Relaxed structures: P63mc AlN(11-20) on Pnnm FeSe2(010)

2 cells of AlN(11-20) on 3 of FeSe2(010), with [0001] along [100]; the film is strained by −0.3% and −4.0% in the plane and +1.6% along its normal. The learned potential PET-MAD placed the film on the substrate, for up to three pairs of terminations. DFT then relaxed up to 6 Å on each side of the interface, with the rest of the substrate held and the rest of the film rigid, and the same atoms of each slab alone.

The strained slab of P63mc AlN(11-20) alone (48 Al and 48 N atoms), relaxed in r2SCAN+rVV10:
96
Lattice="0 4.7704 0 -10.7149 0 0 0 0 30.72" pbc="T T F"
N -7.431 1.953 6.69
N -2.073 1.953 6.69
N -9.276 4.338 6.69
N -3.919 4.338 6.69
Al -7.598 0.185 6.862
Al -2.241 0.185 6.862
Al -9.109 2.57 6.862
Al -3.751 2.571 6.862
Al -10.147 0.097 8.233
Al -4.789 0.097 8.233
Al -6.56 2.482 8.233
Al -1.203 2.482 8.233
N -10.128 1.966 8.276
N -4.771 1.966 8.276
N -6.579 4.351 8.276
N -1.222 4.351 8.276
N -7.443 1.977 9.843
N -2.085 1.977 9.843
N -9.264 4.362 9.843
N -3.907 4.362 9.843
Al -7.463 0.105 9.859
Al -2.105 0.105 9.859
Al -9.245 2.49 9.859
Al -3.887 2.49 9.859
Al -10.137 0.103 11.42
Al -4.779 0.103 11.42
N -10.13 1.975 11.425
N -4.773 1.975 11.425
Al -6.571 2.489 11.42
Al -1.213 2.489 11.42
N -6.577 4.36 11.425
N -1.22 4.36 11.425
Al -7.457 0.104 12.997
Al -2.099 0.104 12.997
N -7.452 1.976 12.996
N -2.094 1.976 12.996
Al -9.251 2.489 12.997
Al -3.893 2.489 12.997
N -9.257 4.361 12.997
N -3.899 4.361 12.997
Al -10.136 0.104 14.572
Al -4.778 0.104 14.572
N -10.13 1.976 14.572
N -4.773 1.976 14.572
Al -6.572 2.489 14.572
Al -1.214 2.489 14.572
N -6.578 4.361 14.573
N -1.22 4.361 14.573
Al -7.457 0.104 16.148
Al -2.099 0.104 16.148
N -7.452 1.976 16.147
N -2.094 1.976 16.147
Al -9.251 2.489 16.147
Al -3.893 2.489 16.147
N -9.257 4.361 16.148
N -3.899 4.361 16.148
Al -10.136 0.104 17.723
Al -4.778 0.104 17.723
N -10.13 1.976 17.722
N -4.773 1.976 17.722
Al -6.572 2.489 17.722
Al -1.214 2.489 17.722
N -6.578 4.361 17.723
N -1.22 4.361 17.723
Al -7.46 0.104 19.292
Al -2.103 0.104 19.292
N -7.453 1.975 19.292
N -2.096 1.975 19.292
Al -9.249 2.49 19.292
Al -3.892 2.49 19.292
N -9.256 4.36 19.294
N -3.898 4.36 19.294
Al -6.567 2.49 20.85
Al -1.209 2.49 20.85
Al -10.144 0.105 20.851
Al -4.786 0.105 20.851
N -10.124 1.978 20.871
N -4.766 1.978 20.871
N -6.587 4.364 20.872
N -1.229 4.364 20.872
N -7.451 1.966 22.436
N -2.094 1.966 22.436
N -9.26 4.352 22.439
N -3.903 4.352 22.439
Al -7.471 0.097 22.477
Al -2.113 0.097 22.477
Al -9.241 2.483 22.477
Al -3.883 2.483 22.477
Al -10.286 0.188 23.841
Al -4.928 0.188 23.841
Al -6.428 2.572 23.841
Al -1.071 2.572 23.841
N -10.113 1.952 24.017
N -4.755 1.952 24.017
N -6.6 4.337 24.017
N -1.242 4.337 24.017
